Relaxed surfaces of Fe5SiB2 (I4/mcm)

Miller indices refer to the conventional cell with roughly a = 5.5 Å, c = 10.3 Å. A slab's termination, or an adsorbate's site, needn't be the most stable one. Unless it was free, the lattice is the bulk crystal's, which may come from another functional.

A (001) slab (16 B, 40 Fe and 8 Si atoms, net moment 92.2 μB), relaxed in r2SCAN:
64
Lattice="7.847 0 0 0 7.847 0 0 0 24.4022" pbc="T T F"
Si 0 0 7.087
Si 3.923 0 7.087
Fe 1.962 0.532 8.247
Fe 5.885 7.315 8.247
Fe 4.46 1.976 8.276
Fe 7.31 1.976 8.276
Fe 1.962 3.32 8.288
Fe 5.885 4.527 8.288
Fe 0.537 5.871 8.276
Fe 3.387 5.871 8.276
B 5.885 1.068 9.567
B 1.054 1.948 9.605
B 2.869 1.948 9.605
B 5.885 2.888 9.591
Fe 0 3.923 9.637
Fe 3.923 3.923 9.637
B 1.962 4.959 9.591
B 4.978 5.899 9.605
B 6.793 5.899 9.605
B 1.962 6.779 9.567
Fe 0 0 9.668
Fe 3.923 0 9.668
Fe 1.962 0.637 11.072
Fe 4.582 1.967 11.071
Fe 7.188 1.967 11.071
Fe 1.962 3.249 11.073
Fe 5.885 4.598 11.073
Fe 0.659 5.88 11.071
Fe 3.265 5.88 11.071
Fe 5.885 7.21 11.072
Si 0 0 12.205
Si 3.923 0 12.205
Si 0 3.923 12.197
Si 3.923 3.923 12.197
Fe 5.885 0.674 13.33
Fe 0.659 1.956 13.331
Fe 3.265 1.956 13.331
Fe 5.885 3.286 13.33
Fe 1.962 4.561 13.33
Fe 4.582 5.891 13.331
Fe 7.188 5.891 13.331
Fe 1.962 7.173 13.33
Fe 0 3.923 14.734
Fe 3.923 3.923 14.734
Fe 0 0 14.765
Fe 3.923 0 14.765
B 1.962 1.036 14.811
B 4.978 1.975 14.797
B 6.793 1.975 14.797
B 1.962 2.856 14.836
B 5.885 4.991 14.836
B 1.054 5.872 14.797
B 2.869 5.872 14.797
B 5.885 6.811 14.811
Fe 5.885 0.603 16.114
Fe 0.537 1.948 16.126
Fe 3.387 1.948 16.126
Fe 4.46 5.899 16.126
Fe 7.31 5.899 16.126
Fe 1.962 7.244 16.114
Fe 5.885 3.391 16.155
Fe 1.962 4.456 16.155
Si 0 3.923 17.315
Si 3.923 3.923 17.315

A (001) slab (8 B, 20 Fe and 4 Si atoms, net moment 46 μB), relaxed in r2SCAN with the first 16 atoms held:
32
Lattice="5.5487 0 0 0 5.5487 0 0 0 23.2542" pbc="T T F"
Fe 0 0 9.636
B 2.122 0.652 9.636
B 4.897 2.122 9.636
Fe 2.774 2.774 9.636
B 0.652 3.426 9.636
B 3.426 4.897 9.636
Fe 3.708 0.933 11.053
Fe 0.933 1.841 11.053
Fe 4.615 3.708 11.053
Fe 1.841 4.615 11.053
Si 0 0 12.201
Si 2.774 2.774 12.201
Fe 1.841 0.933 13.349
Fe 4.615 1.841 13.349
Fe 0.933 3.708 13.349
Fe 3.708 4.615 13.349
Si 0 0 7.064
Si 2.774 2.774 7.064
Fe 3.768 0.994 8.253
Fe 0.994 1.781 8.253
Fe 4.555 3.768 8.253
Fe 1.781 4.555 8.253
Fe 0 0 14.778
B 3.422 0.648 14.81
B 0.648 2.126 14.81
Fe 2.774 2.774 14.778
B 4.901 3.422 14.81
B 2.126 4.901 14.81
Fe 1.792 0.982 16.123
Fe 4.566 1.792 16.123
Fe 0.982 3.757 16.123
Fe 3.757 4.566 16.123

A (112) slab (16 B, 40 Fe and 8 Si atoms, net moment 92.6 μB), relaxed in r2SCAN with the first 25 atoms held:
64
Lattice="6.4593 0 0 0 7.847 0 0 0 26.2556" pbc="T T F"
Fe 1.758 4.565 10.884
Fe 1.758 7.205 10.884
B 3.445 5.885 11.013
Fe 4.812 1.962 11.557
Si 6.114 0 11.745
B 2.884 1.04 11.745
B 2.884 2.884 11.745
Si 6.114 3.923 11.745
Fe 0.957 1.962 11.933
B 2.324 5.885 12.478
Fe 4.011 4.565 12.606
Fe 4.011 7.205 12.606
Fe 0.177 5.885 12.952
Fe 1.693 0 13.303
Fe 1.693 3.923 13.303
Fe 3.209 1.962 13.655
Fe 5.834 0.642 14.001
Fe 5.834 3.282 14.001
B 1.061 1.962 14.129
Fe 2.429 5.885 14.674
Si 3.731 0 14.862
Si 3.731 3.923 14.862
B 0.501 4.963 14.862
B 0.501 6.807 14.862
Fe 5.033 5.885 15.05
Fe 6.457 3.94 7.191
Fe 6.457 7.831 7.191
Fe 1.453 1.962 7.62
B 5.821 1.962 7.731
Fe 4.196 0.637 7.924
Fe 4.196 3.286 7.924
Si 2.072 4.066 8.382
Si 2.072 7.704 8.382
B 5.211 5.005 8.541
B 5.211 6.766 8.541
Fe 0.667 5.885 8.72
Fe 3.364 5.885 8.952
B 4.762 1.962 9.399
Fe 6.458 0.647 9.505
Fe 6.458 3.276 9.505
Fe 2.51 1.962 9.798
Fe 4.093 0.016 10.221
Fe 4.093 3.907 10.221
Fe 5.573 5.885 10.573
B 6.431 1.962 15.584
Fe 1.628 0.607 15.745
Fe 1.628 3.317 15.745
Fe 4.292 1.962 15.987
Fe 5.757 3.941 16.401
Fe 5.757 7.83 16.401
Fe 0.889 5.885 16.803
B 5.085 5.885 17.162
Fe 3.418 4.454 17.272
Fe 3.418 7.316 17.272
Fe 0.001 1.962 17.673
Fe 2.681 1.962 17.751
B 4.603 1.102 18
B 4.603 2.822 18
Si 1.299 0.129 18.176
Si 1.299 3.794 18.176
B 4.071 5.885 18.643
Fe 5.597 4.521 18.7
Fe 5.597 7.249 18.7
Fe 2.014 5.885 18.918

A (102) slab (24 B, 60 Fe and 12 Si atoms, net moment 140 μB), relaxed in r2SCAN:
96
Lattice="5.5487 0 0 0 15.115 0 0 0 24.4434" pbc="T T F"
B 4.789 2.472 7.178
B 0.759 10.029 7.178
Fe 4.478 0.39 7.259
Si 0.071 5.852 7.309
Fe 1.071 7.947 7.259
Si 5.478 13.409 7.309
Fe 3.836 4.317 7.386
Fe 1.713 11.874 7.386
Fe 2.724 2.098 7.584
Fe 2.825 9.656 7.584
B 0.628 1.579 7.705
Fe 3.783 7.344 7.745
B 4.921 9.137 7.705
Fe 1.766 14.901 7.745
Fe 0.742 3.686 8.055
Fe 4.807 11.243 8.055
Fe 1.835 5.917 8.923
Fe 3.713 13.475 8.923
B 3.353 0.477 8.964
B 2.196 8.035 8.964
Fe 4.566 2.303 9.276
Fe 0.983 9.86 9.276
Fe 5.539 0.006 9.382
Si 2.707 3.787 9.378
Fe 0.009 7.563 9.382
Si 2.842 11.345 9.378
Fe 4.624 5.227 9.541
Fe 0.925 12.785 9.541
Fe 1.804 1.657 9.83
B 3.444 7.064 9.842
Fe 3.744 9.215 9.83
B 2.105 14.622 9.842
B 0.653 5.993 10.807
B 4.895 13.551 10.807
Fe 0.918 3.861 10.91
Fe 4.63 11.418 10.91
Fe 3.708 0.256 11.054
Fe 1.841 7.813 11.054
Fe 2.762 5.505 11.25
Fe 2.786 13.063 11.25
Si 5.538 1.727 11.323
Si 0.011 9.285 11.323
Fe 3.692 3.212 11.495
Fe 1.857 10.77 11.495
B 4.883 5.037 11.705
Fe 4.613 7.155 11.658
B 0.666 12.595 11.705
Fe 0.935 14.713 11.658
B 2.108 3.967 12.739
B 3.44 11.524 12.739
Fe 1.839 1.849 12.785
Fe 3.71 9.407 12.785
Fe 0.917 5.792 12.949
Fe 4.631 13.35 12.949
Si 2.764 7.277 13.12
Si 2.785 14.835 13.12
Fe 5.537 3.499 13.194
Fe 0.012 11.056 13.194
Fe 4.615 1.191 13.39
Fe 0.933 8.749 13.39
Fe 3.693 5.144 13.534
Fe 1.856 12.701 13.534
B 3.428 3.011 13.636
B 2.121 10.569 13.636
B 0.67 1.94 14.601
Fe 4.579 7.347 14.614
B 4.879 9.498 14.601
Fe 0.97 14.905 14.614
Fe 1.85 3.777 14.902
Fe 3.699 11.335 14.902
Fe 2.784 1.441 15.061
Si 5.481 5.217 15.065
Fe 2.765 8.998 15.061
Si 0.067 12.775 15.065
Fe 1.792 6.702 15.167
Fe 3.757 14.259 15.167
B 4.97 0.97 15.48
Fe 4.61 3.087 15.52
B 0.578 8.527 15.48
Fe 0.939 10.645 15.52
Fe 3.516 5.319 16.389
Fe 2.033 12.876 16.389
Fe 1.009 1.661 16.698
B 3.402 7.425 16.738
Fe 4.54 9.218 16.698
B 2.146 14.982 16.738
Fe 5.498 6.906 16.859
Fe 0.051 14.464 16.859
Si 2.845 3.153 17.134
Fe 1.062 4.688 17.058
Si 2.703 10.71 17.134
Fe 4.487 12.245 17.058
Fe 3.845 1.057 17.184
Fe 1.703 8.615 17.184
B 2.015 6.533 17.266
B 3.534 14.09 17.266

A (213) slab (24 B, 60 Fe and 12 Si atoms, net moment 138.7 μB), relaxed in r2SCAN with the first 35 atoms held:
96
Lattice="6.4593 0 0 2.3832 12.1762 0 0 0 25.6972" pbc="T T F"
Fe 0 0 10.593
Fe 2.318 4.592 11.087
Si 4.421 7.984 11.095
B 7.091 5.901 11.301
Fe 4.142 0.442 11.431
Fe 1.516 1.806 11.435
B 7.651 8.989 11.361
Fe 3.12 9.929 11.416
Fe 6.459 3.793 11.597
Fe 4.943 5.779 11.76
Fe 2.318 7.144 11.763
Fe 5.723 9.833 11.778
B 7.651 10.772 11.833
B 5.828 1.685 11.893
Fe 4.142 2.994 12.107
Si 4.421 11.777 12.099
Fe 6.459 7.586 12.601
Fe 6.394 0.001 13.096
Si 2.038 3.394 13.104
B 4.708 1.31 13.309
B 5.268 4.399 13.37
Fe 7.196 5.338 13.424
Fe 4.142 8.027 13.44
Fe 7.975 9.392 13.443
Fe 6.459 11.378 13.606
Fe 2.56 1.189 13.768
Fe 6.394 2.553 13.772
Fe 3.34 5.242 13.787
B 5.268 6.182 13.842
B 5.828 9.271 13.902
Si 2.038 7.187 14.108
Fe 4.142 10.58 14.116
Fe 4.076 2.995 14.61
Fe 6.394 7.587 15.104
Si 8.497 10.979 15.112
Si 6.878 4.984 7.003
Fe 4.867 1.792 7.27
B 3.016 2.841 7.385
B 3.573 6.019 7.455
Fe 2.575 9.555 7.535
Fe 2.443 0.82 7.615
Fe 6.223 10.926 7.559
Fe 0.802 2.775 7.742
Fe 4.71 4.216 7.725
Fe 5.486 6.776 7.724
B 3.538 7.699 7.75
B 4.121 10.962 7.828
Fe 1.658 6.775 7.9
Si 6.877 8.701 7.855
Fe 0.097 0.066 8.115
Fe 2.394 4.548 8.452
Fe 4.738 9.139 8.82
Si 4.425 0.396 9.088
B 1.18 1.417 9.333
B 3.055 10.511 9.294
Fe 6.527 4.997 9.412
Fe 3.108 2.337 9.487
Fe 3.856 6.372 9.513
Fe 2.404 8.395 9.599
Fe 7.3 10.341 9.716
Fe 5.713 2.257 9.783
B 1.19 3.205 9.823
Fe 4.7 11.75 9.771
B 1.732 6.258 9.898
Si 4.417 4.19 10.099
Fe 6.516 7.618 10.078
B 4.711 8.923 15.303
Fe 4.82 0.74 15.42
B 5.268 11.966 15.38
Fe 1.761 3.42 15.456
Fe 5.606 4.846 15.493
Fe 4.05 6.79 15.594
Fe 0.961 0.657 15.719
Fe 2.599 8.797 15.703
Fe 6.393 10.164 15.795
B 2.893 1.577 15.871
B 3.421 4.644 15.921
Si 6.103 2.603 16.117
Fe 1.682 5.964 16.115
Fe 4.074 10.618 16.749
Fe 3.973 2.925 17.096
Fe 4.807 8.386 17.306
Si 6.08 6.46 17.408
Fe 3.271 0.216 17.459
B 2.328 4.228 17.497
Fe 7.439 8.387 17.522
Fe 8.216 10.969 17.472
Fe 1.632 2.153 17.602
Fe 3.938 5.595 17.637
B 2.932 7.462 17.566
Fe 6.664 4.202 17.664
B 2.884 9.17 17.741
B 1.056 0.14 17.826
Fe 5.673 1.208 17.947
Si 6.051 10.184 18.203
Fe 1.695 6.015 18.5

A (110) slab (12 B, 30 Fe and 6 Si atoms, net moment 69.9 μB), relaxed in r2SCAN with the first 19 atoms held:
48
Lattice="6.4593 0 0 -1.6928 6.2335 0 0 0 25.5125" pbc="T T F"
B 3.575 4.675 10.595
Fe 2.318 0.697 10.993
Fe 0.066 2.419 10.993
Fe 0 0 11.635
Si 4.421 1.558 11.635
Fe 2.383 3.117 11.635
Si 0.345 4.675 11.635
Fe 4.701 3.814 12.277
Fe 2.449 5.536 12.277
B 1.192 1.558 12.675
Fe 5.723 1.371 13.597
Fe 3.12 1.746 13.597
Fe 0.867 3.468 13.597
B 3.015 3.943 13.597
B 4.135 5.408 13.597
Fe -0.177 5.882 13.597
B 1.192 1.558 14.519
Fe 4.701 3.814 14.917
Fe 2.449 5.536 14.917
Fe 4.634 3.865 7.286
Fe 2.516 5.485 7.286
Si 4.421 1.558 7.413
Si 0.345 4.675 7.413
Fe 0.058 0.076 7.67
Fe 2.325 3.04 7.67
Fe 2.449 0.597 8.486
Fe -0.066 2.52 8.486
B 3.575 4.675 8.809
Fe 4.953 0.392 9.633
B 0.641 0.839 9.639
B 1.742 2.278 9.639
Fe 3.89 2.724 9.633
Fe 1.61 4.468 9.633
Fe -0.919 4.883 9.633
Fe 0.031 0.04 15.532
Fe 2.352 3.076 15.532
Si 4.421 1.558 15.57
Si 0.345 4.675 15.57
Fe 2.416 0.622 16.468
Fe -0.032 2.494 16.468
B 3.575 4.675 16.478
Fe 5.046 0.331 17.497
B 0.652 0.853 17.521
B 1.731 2.264 17.521
Fe 3.797 2.785 17.497
Fe 1.693 4.394 17.497
Fe -1.003 4.956 17.497
B 3.575 4.675 18.247

A (114) slab (20 B, 50 Fe and 10 Si atoms, net moment 115 μB), relaxed in r2SCAN with the first 26 atoms held:
80
Lattice="7.847 0 0 3.9235 9.3757 0 0 0 24.6379" pbc="T T F"
Fe 8.489 8.51 10.404
Fe 11.129 8.51 10.404
Fe 1.962 2.569 10.901
B 5.885 5.222 10.86
Fe 5.885 7.405 11.126
B 2.884 4.45 11.364
B 8.887 4.45 11.364
Fe 5.885 1.495 11.603
Fe 9.809 6.331 11.828
B 5.885 3.678 11.869
Fe 0.642 0.39 12.325
Fe 3.282 0.39 12.325
Fe 3.923 2.808 12.438
Fe 7.847 2.808 12.438
Si 3.923 7.496 12.438
Si 7.847 7.496 12.438
Fe 4.565 5.226 12.551
Fe 7.205 5.226 12.551
B 1.962 1.938 13.007
Fe 9.809 8.661 13.048
Fe 1.962 4.121 13.273
B 4.963 1.166 13.512
B 6.807 1.166 13.512
Fe 5.885 7.587 13.75
B 1.962 0.395 14.016
Fe 5.885 3.047 13.976
B 5.042 1.7 7.315
B 6.729 1.7 7.315
Fe 5.885 8.152 7.385
B 1.962 0.905 7.74
Fe 5.885 3.453 7.905
Si 3.933 4.779 8.004
Si 7.837 4.779 8.004
Fe 3.911 0.103 8.087
Fe 7.859 0.103 8.087
Fe 3.348 2.468 8.192
Fe 8.422 2.468 8.192
Fe 3.394 7.04 8.154
Fe 8.377 7.04 8.154
B 9.809 8.483 8.611
Fe 5.885 5.869 8.819
Fe 5.885 1.122 9.099
B 4.949 7.759 9.225
B 6.822 7.759 9.225
Fe 9.809 4.781 9.369
B 9.809 6.952 9.661
Fe 1.962 0.196 9.798
Fe 4.539 3.682 10.146
Fe 7.231 3.682 10.146
Si 3.916 1.407 10.289
Si 7.855 1.407 10.289
Fe 3.915 6.09 10.3
Fe 7.856 6.09 10.3
Fe 3.253 6.465 14.464
Fe 8.517 6.465 14.464
Si 3.905 4.201 14.578
Si 7.865 4.201 14.578
Fe 3.91 8.9 14.577
Fe 7.861 8.9 14.577
Fe 3.308 1.922 14.726
Fe 8.462 1.922 14.726
Fe 5.885 5.382 15.099
B 9.809 8.015 15.232
Fe 5.885 0.856 15.538
B 4.958 7.253 15.647
B 6.812 7.253 15.647
Fe 1.962 4.395 15.819
Fe 5.885 9.162 16.083
B 9.809 6.444 16.414
Fe 4.665 3.129 16.517
Fe 7.105 3.129 16.517
Fe 3.941 5.549 16.708
Fe 7.83 5.549 16.708
Fe 3.386 7.96 16.721
Fe 8.385 7.96 16.721
Fe 1.962 2.256 16.849
Si 3.919 0.87 16.912
Si 7.852 0.87 16.912
B 5.885 4.733 17.206
Fe 5.885 6.834 17.495

A (103) slab (16 B, 40 Fe and 8 Si atoms, net moment 93.1 μB), relaxed in r2SCAN with the first 23 atoms held:
64
Lattice="5.5487 0 0 -2.7743 9.7776 0 0 0 25.7762" pbc="T T F"
Fe 3.708 5.335 10.939
B 0.652 2.469 11.041
Fe 0.933 4.562 11.415
Si 0 6.732 11.427
Fe 0.933 8.901 11.438
B 3.426 1.217 11.812
Fe -1.841 8.129 11.914
Fe 0 0.662 12.155
Fe 4.615 2.973 12.395
B 2.122 0.107 12.497
Fe 1.841 2.201 12.871
Si 2.774 4.37 12.883
Fe 1.841 6.54 12.894
B 2.122 8.633 13.268
Fe -0.933 5.767 13.37
Fe 0 8.078 13.61
Fe 3.708 0.612 13.851
B -2.122 7.523 13.953
Si 0 2.009 14.338
Fe 0.933 4.178 14.35
Fe -1.841 9.617 14.327
B 0.652 6.272 14.724
Fe 3.708 3.406 14.826
Fe -0.999 6.13 7.221
B -0.737 8.207 7.507
Fe 1.771 5.491 7.618
B 0.659 7.264 7.876
Fe 2.767 7.758 7.857
Fe 1.105 0.219 8.095
Si 2.868 1.762 8.343
Fe 3.778 3.881 8.616
Fe 0.752 9.259 8.616
B 3.385 5.924 8.91
Fe 0.994 3.128 9.014
Fe 0.017 5.414 9.251
B 2.125 4.808 9.595
Fe -0.961 7.682 9.553
Si 2.726 9.107 9.934
Fe 4.602 1.485 9.955
Fe 1.851 6.928 9.999
B -0.634 3.574 10.327
Fe 1.848 0.714 10.408
Fe 2.779 3.017 10.693
Fe 2.78 5.722 15.059
Fe 1.845 8.02 15.36
B -0.625 5.175 15.451
Fe 1.853 1.807 15.773
Fe -0.952 7.256 15.771
Si -0.051 9.396 15.837
Fe 4.586 1.048 16.212
B 2.129 3.928 16.171
Fe 0.023 3.316 16.506
Fe 1.027 5.615 16.786
B 3.385 2.811 16.856
Fe 3.768 4.866 17.164
Fe -2.011 9.257 17.173
Si 2.896 6.983 17.41
Fe 1.107 8.499 17.684
Fe 2.762 0.959 17.907
B 0.656 1.487 17.897
Fe 1.792 3.257 18.178
B 4.822 0.515 18.252
Fe 4.514 2.598 18.535
Si -0.039 4.726 18.701

A (211) slab (20 B, 50 Fe and 10 Si atoms, net moment 115.3 μB), relaxed in r2SCAN with the first 28 atoms held:
80
Lattice="6.4593 0 0 -0.6904 10.1401 0 0 0 25.9162" pbc="T T F"
Si -0.345 5.829 11.007
Fe 1.516 1.083 11.143
B 5.828 1.521 11.327
B 0.501 9.105 11.255
Fe 1.693 7.266 11.61
B 4.708 2.871 11.894
B 2.884 5.427 11.966
Fe 2.56 3.309 12.077
Si 3.731 8.703 12.213
Fe 4.142 0.891 12.495
Fe 5.834 7.661 12.472
Fe 4.812 4.897 12.744
Fe 0 0 12.816
Fe 0.957 5.243 12.889
Fe 1.627 9.249 13.138
Fe -0.066 2.479 13.161
Si 2.038 1.437 13.419
Fe 3.209 6.831 13.555
B 2.884 4.713 13.667
B 1.061 7.269 13.739
Fe 4.076 2.874 14.022
B -0.059 8.619 14.306
B 5.268 1.035 14.378
Fe 4.253 9.057 14.489
Si 6.114 4.311 14.625
Fe 1.758 3.269 14.884
Fe 5.834 6.639 14.907
Fe 0.736 0.505 15.156
Si -0.241 7.489 7.236
B 0.6 1.556 7.271
B 5.272 4.028 7.299
Fe 5.118 2.045 7.355
Fe -0.538 9.752 7.788
Fe 0.713 3.545 7.927
Fe 1.462 5.964 7.867
Fe 1.722 8.745 7.998
Fe 3.393 3.986 8.096
Si 4.376 0.03 8.256
Fe 2.29 1.143 8.335
Fe 4.228 7.906 8.522
Fe 5.495 5.571 8.579
B 3.416 5.922 8.872
B 5.285 3.382 8.962
Fe -0.004 1.543 9.288
B 2.349 7.24 9.416
B 0.524 9.829 9.557
Fe 0.188 7.707 9.656
Si 2.049 2.966 9.782
Fe 4.119 1.837 10.046
Fe 1.768 5.281 10.138
Fe 2.473 9.303 10.276
Fe 4.09 4.391 10.415
Fe 4.992 9.646 10.448
Fe -0.05 3.504 10.783
Fe 4.003 6.848 10.785
Fe 1.687 5.747 15.214
Fe 3.301 0.847 15.364
Fe 4 4.86 15.526
Fe 1.646 8.292 15.591
Si 3.728 7.184 15.854
Fe 5.582 2.438 16.003
B 5.235 0.317 16.083
B 3.431 2.886 16.179
Fe 5.777 8.61 16.357
B 2.323 4.228 16.725
B 0.506 6.768 16.708
Fe 0.124 4.62 16.935
Fe 1.635 2.272 17.214
Fe 3.488 9.007 17.3
Si 1.395 10.11 17.34
Fe 2.432 6.166 17.548
Fe 4.051 1.421 17.68
Fe 5.049 6.59 17.746
Fe 6.323 0.393 17.848
Fe 4.125 4.041 17.887
Fe 0.66 8.111 18.291
B 0.558 6.1 18.371
B 5.172 8.593 18.378
Si 6.048 2.682 18.451
Fe 1.558 4.217 18.755

A (111) slab (24 B, 60 Fe and 12 Si atoms, net moment 140.1 μB), relaxed in r2SCAN with the first 37 atoms held:
96
Lattice="7.847 0 0 -3.9235 10.9867 0 0 0 25.2688" pbc="T T F"
B 5.885 5.164 10.625
Si 0 2.396 10.68
Si 3.923 2.396 10.68
B 1.962 10.615 10.735
Fe 1.962 1.095 10.869
Fe 0.642 8.962 11.09
Fe 3.282 8.962 11.09
Fe 1.962 6.346 11.503
Fe 0 4.793 11.596
Fe 3.923 4.793 11.596
B -2.884 10.286 11.596
B -1.04 10.286 11.596
Fe 5.885 3.24 11.689
Fe 4.565 0.623 12.102
Fe 7.205 0.623 12.102
Fe -1.962 8.491 12.323
Si 0 7.189 12.512
Si 3.923 7.189 12.512
B 1.962 9.957 12.457
B 1.962 4.421 12.567
Fe -1.962 5.888 12.702
Fe 0.642 2.768 12.922
Fe 3.282 2.768 12.922
Fe 1.962 0.152 13.335
B -1.04 4.092 13.428
B 4.963 4.092 13.428
Fe 0 9.586 13.428
Fe 3.923 9.586 13.428
Fe 1.962 8.032 13.522
Fe 0.642 5.416 13.935
Fe 3.282 5.416 13.935
Fe 5.885 2.297 14.155
Si 0 0.995 14.345
Si 3.923 0.995 14.345
B 1.962 3.763 14.29
B -1.962 9.214 14.4
Fe 1.962 10.68 14.534
B 1.962 1.031 7.234
Fe -3.345 10.601 7.551
Fe -0.578 10.601 7.551
B 5.014 0.725 7.957
B 6.756 0.725 7.957
Fe 0.04 6.185 7.997
Fe 3.884 6.185 7.997
Fe -1.962 7.715 8.057
Fe 1.962 4.246 8.157
Fe 0.63 2.053 8.423
Fe 3.294 2.053 8.423
Si 0.123 8.584 8.568
Si 3.8 8.584 8.568
Fe 1.962 9.988 8.742
B -1.962 5.752 8.765
B 1.962 0.4 8.907
Fe 1.962 7.287 9.207
Fe -0.612 4.19 9.274
Fe 4.536 4.19 9.274
Fe 5.885 1.776 9.507
B 1.046 5.457 9.743
B 2.877 5.457 9.743
Fe -0.006 0.032 9.797
Fe 3.929 0.032 9.797
Fe -1.962 9.362 9.845
Fe -0.639 6.853 10.235
Fe 4.562 6.853 10.235
Fe 1.962 3.688 10.528
Fe -0.625 7.512 14.771
Fe 4.548 7.512 14.771
Fe -0.003 3.374 15.24
Fe 3.927 3.374 15.24
Fe 5.885 5.039 15.188
Fe 1.962 1.817 15.308
B 1.052 8.896 15.271
B 2.872 8.896 15.271
Fe 1.962 7.058 15.775
Fe -3.311 10.189 15.755
Fe -0.613 10.189 15.755
B 5.885 2.97 16.118
B -1.962 8.531 16.105
Fe 1.962 4.402 16.324
Si 0.109 5.817 16.444
Si 3.815 5.817 16.444
Fe 4.49 1.354 16.768
Fe 7.28 1.354 16.768
Fe 1.962 10.054 16.882
B 1.091 2.67 17.118
B 2.833 2.67 17.118
Fe -1.962 6.691 17.081
Fe 0.104 8.193 17.086
Fe 3.82 8.193 17.086
Fe 1.962 0.715 17.528
Fe -0.599 3.839 17.476
Fe 4.522 3.839 17.476
B 5.885 2.417 17.815
Fe -1.962 9.242 17.991
Si 0.016 10.423 18.133
Si 3.907 10.423 18.133

A (105) slab (24 B, 60 Fe and 12 Si atoms, net moment 139.2 μB), relaxed in r2SCAN with the first 37 atoms held:
96
Lattice="5.5487 0 0 -2.7743 14.7902 0 0 0 26.7386" pbc="T T F"
B 0.652 0.347 11.189
Fe -1.841 10.928 11.235
Si 2.774 7.052 11.444
Fe 3.708 3.177 11.654
B 0.652 13.758 11.699
Fe 1.841 9.177 11.882
Fe 2.774 13.146 11.926
Fe 0.933 2.325 11.969
Fe -0.933 8.326 12.197
B -0.652 12.535 12.152
Si 0 4.45 12.407
Fe 4.615 0.574 12.616
B 2.122 11.156 12.662
Fe 0.933 6.575 12.845
Fe 0 10.544 12.888
Fe -0.933 14.514 12.931
B 3.426 9.933 13.114
Fe 3.708 5.724 13.16
Si 2.774 1.848 13.369
B 0.652 8.554 13.624
Fe 0.933 12.763 13.579
Fe 1.841 3.973 13.807
Fe 2.774 7.942 13.851
Fe -1.841 11.912 13.894
Fe 4.615 3.122 14.122
B -0.652 7.331 14.077
Si 2.774 14.036 14.332
Fe 1.841 10.161 14.541
B 2.122 5.952 14.587
Fe 0.933 1.371 14.77
Fe 0 5.34 14.813
Fe -0.933 9.31 14.856
B 3.426 4.729 15.039
Fe 3.708 0.52 15.085
Si 0 11.434 15.294
B 0.652 3.35 15.549
Fe 0.933 7.559 15.504
Fe 3.794 7.297 7.211
Fe 1.007 6.587 7.473
B 3.516 9.276 7.904
Fe 4.582 4.802 8.135
B 2.13 8.267 8.089
Fe 0.014 8.761 8.15
Fe 1.795 4.025 8.412
Si 2.811 0.06 8.559
B -0.6 6.747 8.837
Fe -1.101 10.915 8.828
Fe 3.772 2.155 9.075
Fe 2.779 6.175 9.058
Fe 2.032 10.082 9.201
Fe 0.986 1.393 9.345
B 0.669 5.527 9.296
Si 2.676 12.356 9.398
B 3.433 4.16 9.741
Fe 3.747 8.349 9.803
Fe 0.009 3.557 10.001
Fe 1.78 14.377 10.031
Fe 0.933 7.53 10.084
B 2.138 2.942 10.192
Fe -1.014 13.582 10.264
Si 0.052 9.68 10.45
B 4.91 1.558 10.711
Fe -0.917 5.792 10.725
Fe 0.953 11.776 10.933
Fe 2.767 0.974 10.985
Fe 1.866 4.916 11.045
Fe -0.901 13.576 15.687
Fe 2.771 2.725 15.754
Fe 3.728 6.711 15.806
B 4.92 2.138 16.026
Fe 1.86 12.688 16.009
Si 2.824 8.806 16.291
Fe 1.755 4.908 16.47
B 2.145 0.755 16.578
Fe 0.014 0.122 16.714
Fe 4.57 4.101 16.715
Fe -1.843 10.957 16.653
Fe 0.974 10.143 16.943
B 0.658 14.343 17.004
Si -0.094 6.143 17.34
Fe 0.995 2.299 17.422
B -2.117 12.959 17.45
Fe -0.745 8.411 17.538
Fe 3.81 1.577 17.683
Fe 0.004 12.31 17.666
Fe 1.674 7.58 17.92
B 2.174 11.741 17.912
Si 2.793 3.653 18.173
Fe -0.977 14.444 18.353
Fe 2.787 9.727 18.596
Fe 1.793 13.705 18.606
B -0.651 10.222 18.651
B 0.739 9.218 18.838
Si 0 0.987 19.144
Fe -1.752 11.911 19.256
Fe 1.002 11.203 19.53
